Relaxed structures: Bi2Se3 on HfS2

In the stack, the two sheets are strained by up to about 3% to share a cell.

The stack (Bi6Hf4S8Se9), relaxed in r2SCAN+rVV10:
27
Lattice="7.2066 0 0 -3.6033 6.2411 0 0 0 27.196" pbc="T T F"
S 0 2.081 6.987
S 3.604 2.079 6.99
S -1.8 5.201 6.989
S 1.8 5.201 6.988
Hf 0 0.001 8.438
Hf -1.8 3.12 8.437
Hf 1.801 3.121 8.437
Hf 0 6.24 8.437
S 1.798 1.044 9.884
S 5.403 1.036 9.888
S 0.002 4.161 9.894
S 3.609 4.16 9.877
Se 2.717 0.164 13.201
Se -0.886 2.254 13.198
Se 2.702 4.333 13.208
Bi 0.309 0.171 14.751
Bi 3.914 2.249 14.751
Bi 0.31 4.331 14.751
Se 5.114 0.174 16.692
Se 1.512 2.249 16.694
Se -2.095 4.33 16.694
Bi 2.712 0.17 18.636
Bi -0.891 2.25 18.637
Bi 2.713 4.33 18.637
Se 0.31 0.17 20.184
Se 3.913 2.251 20.183
Se 0.31 4.331 20.184
